Relaxed structures: R-3m LiPb(01-12) on Fm-3m Cu(110)

1 cell of LiPb(01-12) on 2 of Cu(110), with [01-1-1] along [001]; the film is strained by +1.5% and +1.4% in the plane and −1.4% along its normal. The learned potential PET-MAD placed the film on the substrate, for up to three pairs of terminations. DFT then relaxed up to 6 Å on each side of the interface, with the rest of the substrate held and the rest of the film rigid, and the same atoms of each slab alone.

The interface (20 Cu, 5 Li and 5 Pb atoms), relaxed in r2SCAN+rVV10:
30
Lattice="0 3.5694 0 -5.0479 0 0 0 0 36" pbc="T T F"
Cu -3.782 1.783 6.548
Cu -1.258 1.783 6.548
Cu -5.044 3.568 7.684
Cu -2.52 3.568 7.684
Cu -3.781 1.785 8.981
Cu -1.257 1.785 8.981
Cu -5.046 0 10.216
Cu -2.523 0 10.216
Cu -3.786 1.785 11.454
Cu -1.262 1.785 11.454
Cu -2.53 0 12.713
Cu -0.006 0 12.713
Cu -3.796 1.785 13.968
Cu -1.273 1.785 13.96
Cu -2.543 0 15.213
Cu -0.006 0 15.212
Cu -3.799 1.785 16.524
Cu -1.275 1.784 16.46
Cu -2.543 0.001 17.685
Cu -0.01 0 17.684
Pb -1.279 1.79 19.458
Li -3.803 0.016 19.937
Li -1.275 0.015 22.033
Pb -3.799 1.8 22.224
Li -3.82 0.015 24.567
Pb -1.296 1.8 24.567
Li -1.297 0.02 26.982
Pb -3.824 1.804 27.068
Li -3.824 0.022 29.484
Pb -1.304 1.807 29.486

The strained slab of R-3m LiPb(01-12) alone (5 Li and 5 Pb atoms), relaxed in r2SCAN+rVV10:
10
Lattice="0 3.5694 0 -5.0479 0 0 0 0 23.04" pbc="T T F"
Li -3.702 0.02 6.584
Pb -1.183 1.805 6.577
Pb -4.074 1.803 8.993
Li -1.58 0.019 9.08
Li -3.818 0.016 11.526
Pb -1.295 1.801 11.526
Li -1.295 0.021 13.941
Pb -3.822 1.804 14.027
Li -3.822 0.023 16.443
Pb -1.302 1.808 16.444
